Relaxed structures: R-3c Al2O3(0001) on Immm RbO(011)

4 cells of Al2O3(0001) on 4 of RbO(011), with [10-10] along [100]; the film is strained by +0.7% and −3.1% in the plane and +0.7% along its normal. The learned potential PET-MAD placed the film on the substrate, for up to three pairs of terminations. DFT then relaxed up to 6 Å on each side of the interface, with the rest of the substrate held and the rest of the film rigid, and the same atoms of each slab alone.

The interface (64 Al, 128 O and 32 Rb atoms), relaxed in r2SCAN+rVV10:
224
Lattice="-8.2801 0 0 0 -9.2067 0 0 0 48" pbc="T T F"
Rb -4.153 -7.579 6.908
Rb -0.013 -7.579 6.908
Rb -6.223 -2.975 6.908
Rb -2.083 -2.975 6.908
O -4.156 -4.752 7.463
O -0.016 -4.752 7.463
O -6.226 -0.148 7.463
O -2.086 -0.148 7.463
O -6.228 -8.367 8.611
O -2.087 -8.367 8.611
O -4.157 -3.763 8.611
O -0.017 -3.763 8.611
Rb -6.222 -5.559 9.153
Rb -2.082 -5.559 9.153
Rb -4.151 -0.956 9.153
Rb -0.011 -0.956 9.153
Rb -6.21 -8.301 11.475
Rb -2.07 -8.301 11.475
Rb -4.14 -3.698 11.475
Rb 0 -3.698 11.475
O -6.21 -5.503 12.011
O -2.07 -5.503 12.011
O -4.14 -0.9 12.011
O 0 -0.9 12.011
O -4.14 -9.127 13.167
O 0 -9.127 13.167
O -6.21 -4.524 13.167
O -2.07 -4.524 13.167
Rb -4.14 -6.329 13.704
Rb 0 -6.329 13.704
Rb -6.21 -1.726 13.704
Rb -2.07 -1.726 13.704
Rb -4.14 -9.058 16.016
Rb 0 -9.058 16.016
Rb -6.21 -4.454 16.016
Rb -2.07 -4.454 16.016
O -4.14 -6.26 16.552
O 0 -6.26 16.552
O -6.21 -1.656 16.552
O -2.07 -1.656 16.552
O -4.14 -5.28 17.708
O 0 -5.28 17.708
O -6.21 -0.677 17.708
O -2.07 -0.677 17.708
Rb -6.254 -7.101 18.232
Rb -2.073 -7.068 18.203
Rb -8.235 -2.496 18.231
Rb -4.136 -2.464 18.203
Rb -0.261 -5.166 20.627
Rb -5.945 -0.579 20.642
Rb -4.487 -5.25 20.735
Rb -1.707 -0.642 20.732
O -6.542 -7.071 20.92
O -7.948 -2.465 20.922
O -6.621 -6.082 22.045
O -7.866 -1.486 22.056
O -2.326 -5.848 22.342
O -3.848 -1.256 22.354
Rb -0.275 -7.987 23.18
Rb -4.805 -7.734 23.15
O -3.374 -5.217 23.207
Rb -5.979 -3.435 23.195
Rb -1.435 -3.109 23.169
O -2.816 -0.579 23.206
Al -3.103 -5.328 24.963
Al -3.075 -0.712 24.962
O -4.506 -9.181 25.625
O -1.69 -9.117 25.648
O -3.037 -6.932 25.61
O -4.52 -4.571 25.633
O -1.709 -4.524 25.637
O -3.036 -2.321 25.606
O -0.404 -6.916 25.677
O -5.767 -6.835 25.661
O -7.184 -4.638 25.683
O -0.418 -2.315 25.668
O -5.786 -2.233 25.667
O -7.185 -0.034 25.68
Al -7.197 -7.607 26.24
Al -7.221 -3.006 26.249
Al -0.369 -5.337 26.444
Al -4.395 -7.631 26.503
Al -4.401 -3.02 26.484
Al -0.365 -0.737 26.454
Al -1.76 -7.63 26.73
Al -5.781 -5.344 26.703
Al -1.768 -3.028 26.736
Al -5.782 -0.741 26.691
O -7.289 -6.198 27.723
O -7.297 -1.596 27.721
O -0.264 -8.523 27.787
O -5.821 -8.382 27.762
O -3.192 -8.348 27.817
O -4.474 -6.226 27.831
O -1.587 -6.073 27.828
O -0.265 -3.917 27.778
O -5.822 -3.779 27.771
O -3.193 -3.744 27.812
O -4.475 -1.621 27.824
O -1.588 -1.473 27.831
Al -3.076 -5.361 28.648
Al -3.077 -0.76 28.648
Al -7.205 -7.679 28.795
Al -7.204 -3.074 28.798
Al -4.457 -7.645 29.123
Al -0.373 -5.368 29.104
Al -4.459 -3.043 29.116
Al -0.375 -0.763 29.107
O -7.231 -9.087 30.003
O -5.964 -6.955 29.994
O -0.216 -6.957 30.011
O -3.091 -6.785 30.003
O -4.356 -4.656 30.011
O -1.824 -4.654 29.994
O -7.231 -4.484 30.003
O -5.964 -2.352 29.994
O -0.216 -2.354 30.011
O -3.091 -2.182 30.003
O -4.356 -0.052 30.011
O -1.824 -0.05 29.994
Al -1.696 -7.66 30.856
Al -5.837 -5.358 30.856
Al -1.696 -3.056 30.856
Al -5.837 -0.755 30.856
Al -7.243 -7.672 31.324
Al -3.103 -5.37 31.324
Al -7.243 -3.068 31.324
Al -3.103 -0.767 31.324
O -5.848 -8.545 32.176
O -2.977 -8.375 32.185
O -0.445 -8.373 32.169
O -1.708 -6.243 32.176
O -7.117 -6.073 32.185
O -4.585 -6.072 32.169
O -5.848 -3.941 32.176
O -2.977 -3.772 32.185
O -0.445 -3.77 32.169
O -1.708 -1.64 32.176
O -7.117 -1.47 32.185
O -4.585 -1.468 32.169
Al -4.456 -7.671 33.031
Al -0.316 -5.369 33.031
Al -4.456 -3.067 33.031
Al -0.316 -0.766 33.031
Al -1.723 -7.659 33.497
Al -5.863 -5.358 33.497
Al -1.723 -3.056 33.497
Al -5.863 -0.754 33.497
O -3.204 -6.955 34.342
O -7.344 -4.654 34.342
O -3.204 -2.352 34.342
O -7.344 -0.05 34.342
O -4.471 -9.087 34.352
O -5.736 -6.957 34.359
O -0.331 -6.785 34.352
O -1.596 -4.656 34.359
O -4.471 -4.484 34.352
O -5.736 -2.354 34.359
O -0.331 -2.182 34.352
O -1.596 -0.052 34.359
Al -7.216 -7.66 35.205
Al -3.076 -5.358 35.205
Al -7.216 -3.056 35.205
Al -3.076 -0.755 35.205
Al -4.484 -7.672 35.672
Al -0.344 -5.37 35.672
Al -4.484 -3.068 35.672
Al -0.344 -0.767 35.672
O -3.088 -8.545 36.524
O -5.965 -8.373 36.518
O -0.217 -8.375 36.533
O -7.228 -6.243 36.524
O -4.357 -6.073 36.533
O -1.825 -6.072 36.518
O -3.088 -3.941 36.524
O -5.965 -3.77 36.518
O -0.217 -3.772 36.533
O -7.228 -1.64 36.524
O -4.357 -1.47 36.533
O -1.825 -1.468 36.518
Al -1.698 -7.672 37.383
Al -5.838 -5.37 37.383
Al -1.698 -3.069 37.383
Al -5.838 -0.767 37.383
Al -7.252 -7.66 37.831
Al -3.112 -5.358 37.831
Al -7.252 -3.057 37.831
Al -3.112 -0.755 37.831
O -1.72 -9.106 38.706
O -3.008 -6.944 38.727
O -0.436 -6.942 38.706
O -5.86 -6.804 38.706
O -7.148 -4.642 38.727
O -4.576 -4.641 38.706
O -1.72 -4.502 38.706
O -3.008 -2.341 38.727
O -0.436 -2.339 38.706
O -5.86 -2.201 38.706
O -7.148 -0.039 38.727
O -4.576 -0.037 38.706
Al -4.475 -7.673 39.72
Al -0.335 -5.371 39.72
Al -4.475 -3.069 39.72
Al -0.335 -0.768 39.72
Al -1.732 -7.677 39.975
Al -5.872 -5.375 39.975
Al -1.732 -3.074 39.975
Al -5.872 -0.772 39.975
O -0.417 -8.515 40.872
O -5.751 -8.445 40.885
O -3.144 -8.335 40.876
O -4.557 -6.213 40.872
O -1.611 -6.144 40.885
O -7.284 -6.033 40.876
O -0.417 -3.911 40.872
O -5.751 -3.842 40.885
O -3.144 -3.731 40.876
O -4.557 -1.61 40.872
O -1.611 -1.54 40.885
O -7.284 -1.43 40.876
Al -7.245 -7.698 41.096
Al -3.104 -5.396 41.096
Al -7.245 -3.095 41.096
Al -3.104 -0.793 41.096

The strained slab of R-3c Al2O3(0001) alone (64 Al and 96 O atoms), relaxed in r2SCAN+rVV10:
160
Lattice="-8.2801 0 0 0 -9.2067 0 0 0 28.8" pbc="T T F"
Al -7.218 -7.628 6.595
Al -3.078 -5.327 6.594
Al -7.218 -3.025 6.594
Al -3.078 -0.723 6.594
O -4.572 -9.181 6.775
O -1.622 -9.115 6.789
O -3.04 -6.993 6.785
O -0.432 -6.88 6.774
O -5.762 -6.814 6.788
O -7.18 -4.691 6.785
O -4.572 -4.579 6.775
O -1.622 -4.513 6.789
O -3.04 -2.389 6.785
O -0.432 -2.276 6.775
O -5.762 -2.211 6.789
O -7.18 -0.087 6.785
Al -4.45 -7.651 7.684
Al -0.31 -5.35 7.684
Al -4.45 -3.048 7.684
Al -0.31 -0.746 7.684
Al -1.706 -7.656 7.94
Al -5.846 -5.354 7.94
Al -1.706 -3.053 7.94
Al -5.846 -0.751 7.94
O -3.174 -8.386 8.934
O -7.314 -6.083 8.935
O -3.174 -3.782 8.934
O -7.314 -1.481 8.934
O -0.32 -8.526 8.955
O -5.744 -8.387 8.956
O -4.46 -6.224 8.955
O -1.604 -6.085 8.956
O -0.32 -3.923 8.955
O -5.744 -3.783 8.956
O -4.46 -1.621 8.955
O -1.604 -1.482 8.956
Al -7.208 -7.668 9.833
Al -3.068 -5.367 9.833
Al -7.208 -3.065 9.833
Al -3.068 -0.764 9.833
Al -4.482 -7.657 10.279
Al -0.342 -5.355 10.279
Al -4.482 -3.053 10.279
Al -0.342 -0.752 10.279
O -7.231 -9.085 11.139
O -5.964 -6.954 11.13
O -0.216 -6.956 11.146
O -3.091 -6.784 11.139
O -4.356 -4.654 11.146
O -1.824 -4.652 11.13
O -7.231 -4.482 11.139
O -5.964 -2.35 11.13
O -0.216 -2.352 11.146
O -3.091 -2.18 11.139
O -4.356 -0.051 11.146
O -1.824 -0.049 11.13
Al -1.696 -7.658 11.992
Al -5.836 -5.356 11.992
Al -1.696 -3.055 11.992
Al -5.836 -0.753 11.992
Al -7.243 -7.67 12.46
Al -3.103 -5.369 12.46
Al -7.243 -3.067 12.46
Al -3.103 -0.765 12.46
O -5.848 -8.543 13.312
O -2.977 -8.373 13.321
O -0.445 -8.372 13.305
O -1.708 -6.242 13.312
O -7.117 -6.072 13.321
O -4.585 -6.07 13.305
O -5.848 -3.94 13.312
O -2.977 -3.77 13.321
O -0.445 -3.768 13.305
O -1.708 -1.638 13.312
O -7.117 -1.468 13.321
O -4.585 -1.467 13.305
Al -4.456 -7.669 14.167
Al -0.316 -5.367 14.167
Al -4.456 -3.066 14.167
Al -0.316 -0.764 14.167
Al -1.723 -7.658 14.633
Al -5.863 -5.356 14.633
Al -1.723 -3.054 14.633
Al -5.863 -0.753 14.633
O -4.471 -9.085 15.488
O -5.736 -6.956 15.495
O -3.204 -6.954 15.478
O -0.331 -6.784 15.488
O -7.344 -4.652 15.478
O -1.596 -4.654 15.495
O -4.471 -4.482 15.488
O -5.736 -2.352 15.495
O -3.204 -2.35 15.478
O -0.331 -2.18 15.488
O -1.596 -0.051 15.495
O -7.344 -0.049 15.478
Al -7.216 -7.658 16.34
Al -3.076 -5.356 16.34
Al -7.216 -3.055 16.34
Al -3.076 -0.753 16.34
Al -4.483 -7.67 16.808
Al -0.343 -5.369 16.808
Al -4.483 -3.067 16.808
Al -0.343 -0.765 16.808
O -3.088 -8.543 17.66
O -5.965 -8.372 17.653
O -0.217 -8.373 17.669
O -7.228 -6.242 17.66
O -4.357 -6.072 17.669
O -1.825 -6.07 17.653
O -3.088 -3.94 17.66
O -5.965 -3.768 17.653
O -0.217 -3.77 17.669
O -7.228 -1.638 17.66
O -4.357 -1.468 17.669
O -1.825 -1.467 17.653
Al -1.698 -7.67 18.519
Al -5.838 -5.369 18.519
Al -1.698 -3.067 18.519
Al -5.838 -0.765 18.519
Al -7.252 -7.658 18.967
Al -3.112 -5.357 18.967
Al -7.252 -3.055 18.967
Al -3.112 -0.753 18.967
O -1.72 -9.104 19.842
O -0.436 -6.941 19.842
O -5.86 -6.802 19.842
O -4.576 -4.639 19.842
O -1.72 -4.501 19.842
O -0.436 -2.337 19.842
O -5.86 -2.199 19.842
O -4.576 -0.036 19.842
O -3.007 -6.942 19.862
O -7.147 -4.641 19.862
O -3.007 -2.339 19.862
O -7.147 -0.037 19.862
Al -4.475 -7.671 20.856
Al -0.335 -5.369 20.856
Al -4.475 -3.068 20.856
Al -0.335 -0.766 20.856
Al -1.732 -7.676 21.111
Al -5.872 -5.374 21.111
Al -1.732 -3.072 21.111
Al -5.872 -0.771 21.111
O -0.417 -8.513 22.008
O -5.751 -8.444 22.02
O -3.144 -8.333 22.012
O -4.557 -6.211 22.008
O -1.611 -6.142 22.02
O -7.284 -6.031 22.012
O -0.417 -3.91 22.008
O -5.751 -3.84 22.02
O -3.144 -3.73 22.012
O -4.557 -1.608 22.008
O -1.611 -1.539 22.02
O -7.284 -1.428 22.012
Al -7.244 -7.696 22.231
Al -3.104 -5.395 22.231
Al -7.244 -3.093 22.231
Al -3.104 -0.791 22.231
